Relaxed point defects in Ag2CaSiS4 (I222)

Each is one defect in a periodic cell, named by the atoms that it adds and removes. Nearby atoms may have rearranged, and its site needn't be the most stable one. Unless it was free, the lattice is the bulk crystal's, which may come from another functional.

One interstitial H atom (Ag12Ca6HS24Si6, charge +1), loosely relaxed in r2SCAN+rVV10:
49
Lattice="0 7.0462 6.9264 0 -7.0462 6.9264 10.2235 -3.5231 3.4632" pbc="T T T"
S 1.337 0.998 2.122
Ca 6.61 -3.581 3.612
Ag 3.258 -1.589 3.593
S 0.951 -1.449 4.644
S 8.119 -1.247 4.589
S 5.519 1.075 4.892
S 8.898 -4.695 5.552
S 4.651 -2.406 5.691
S 2.279 -4.93 5.8
S 2.301 2.052 5.846
Ag 6.746 -4.994 6.723
Ag 0.002 -5.225 6.781
Si 10.18 -3.577 6.826
Ag 0.097 4.946 6.752
Si 3.468 -3.636 6.982
Ag 6.798 -2.067 6.951
Ag 0.502 -0.963 7.043
Ag 6.908 1.843 6.99
Si 3.42 3.401 7.019
Ca 3.523 -7.11 7.184
Ca 3.764 -0.07 7.204
S 9.09 -2.148 7.948
S 2.268 -2.406 8.217
S 2.12 4.626 8.188
S 4.764 -4.734 8.292
S 4.739 2.381 8.339
S 1.262 1.055 8.994
S 5.479 -8.268 9.239
S 7.807 -5.737 9.183
S 5.626 -1.272 9.181
S 7.985 1.313 9.243
H 9.013 -5.919 9.794
Ca 0.063 -3.578 9.85
Ag 10.127 -1.57 10.203
Si 6.806 0.002 10.414
Ag 3.273 1.551 10.395
Si 6.712 -7.106 10.498
Ag 3.342 -5.541 10.455
Ag 3.451 -1.506 10.498
Ca 6.576 -3.503 10.717
S 1.111 -1.414 11.431
S 8.059 -1.219 11.622
S 5.448 1.038 11.678
S 8.922 -4.711 12.399
S 4.61 -2.368 12.7
Ca 10.164 -0.075 13.371
Si 10.19 -3.594 13.724
Ag 6.757 -2.146 13.991
S 9.053 -2.268 14.931

One interstitial H atom (Ag12Ca6HS24Si6, charge -1), relaxed in r2SCAN+rVV10:
49
Lattice="0 7.0462 6.9264 0 -7.0462 6.9264 10.2235 -3.5231 3.4632" pbc="T T T"
H 0.023 0.009 0.038
S 1.258 1.25 2.436
S 5.846 -1.564 2.517
Ca 0.165 -3.529 3.474
Ca 7.676 -3.546 3.494
Ag 3.538 -1.63 3.456
Si 0.025 -0.021 3.603
S 1.338 -1.176 4.803
S 8.265 -1.067 4.883
S 2.12 -4.611 5.534
S 2.146 2.471 5.627
S 8.995 -4.817 5.919
S 4.561 -2.181 5.884
Ag 0.018 -2.177 6.826
Ag 6.858 -2.155 6.815
Ag 6.68 -5.163 6.915
Si 3.356 -3.553 6.944
Ca 10.176 0.009 6.942
Ag 0.012 2.18 6.914
Ag 0.023 5.171 6.933
Ca 2.591 -7.019 6.997
Ca 3.082 0.024 6.958
Ag 6.843 2.102 6.968
Si 3.354 3.597 6.967
S 4.466 -5.003 8.016
S 4.593 2.248 8.023
S 2.099 -2.458 8.262
S 8.96 -2.383 8.287
S 2.075 4.607 8.366
S 8.216 1.052 8.968
S 8.038 -5.949 9.104
S 1.299 1.202 9.055
S 5.695 -1.33 9.237
Ag 10.216 -8.681 10.257
Ag 3.51 -1.414 10.317
Si 0.022 0.017 10.261
Si 6.908 0.025 10.328
Ca 7.185 -3.542 10.411
Ag 3.509 1.612 10.396
Si 6.906 -7.116 10.478
Ag 3.511 -5.663 10.454
S 1.281 -1.214 11.443
S 5.825 1.501 11.375
S 5.676 -5.797 11.604
S 8.094 -1.103 11.688
S 8.987 -4.701 12.51
S 4.414 -1.952 12.84
Ag 6.681 -1.939 13.801
S 8.966 -2.257 14.878

One interstitial H atom (Ag12Ca6HS24Si6, atomic moments summing to 0.5 μB), loosely relaxed in r2SCAN+rVV10:
49
Lattice="0 7.0462 6.9264 0 -7.0462 6.9264 10.2235 -3.5231 3.4632" pbc="T T T"
S 1.356 1.004 2.079
Ca 6.575 -3.595 3.599
Ag 3.284 -1.563 3.574
S 0.976 -1.459 4.587
S 8.11 -1.259 4.562
S 5.508 1.024 4.947
S 8.907 -4.686 5.538
S 4.675 -2.41 5.701
S 2.288 -4.918 5.809
S 2.306 2.047 5.83
Ag 6.77 -5.022 6.712
Ag 0.086 4.842 6.659
Si 10.204 -3.572 6.796
Si 3.507 -3.653 6.992
Ag 6.802 -2.09 7.011
Ag 0.51 -1.047 7.031
Si 3.393 3.407 7.007
Ag 6.88 1.979 7.059
Ca 3.542 -7.102 7.191
Ca 3.755 -0.078 7.242
S 9.138 -2.1 7.89
S 2.074 4.652 8.131
S 2.323 -2.424 8.234
S 4.787 -4.764 8.287
S 4.646 2.384 8.404
S 1.267 0.988 8.876
S 5.488 -8.258 9.233
S 7.786 -5.672 9.228
S 5.651 -1.32 9.233
S 7.963 1.295 9.265
Ca 0.054 -3.564 9.74
H 9.019 -5.745 9.81
Ca 0.001 3.459 9.817
Ag 10.215 -8.783 10.237
Ag 10.049 -1.756 10.2
Ag 3.169 1.682 10.426
Si 6.717 -7.074 10.502
Ag 3.363 -5.511 10.452
Ag 3.456 -1.459 10.534
Si 6.807 -0.017 10.457
Ca 6.596 -3.528 10.948
S 1.076 -1.443 11.354
S 8.047 -1.201 11.706
S 5.425 1.037 11.677
S 8.878 -4.721 12.373
S 4.575 -2.339 12.718
Si 10.186 -3.594 13.659
Ag 6.775 -2.237 14.1
S 9.186 -2.182 14.874
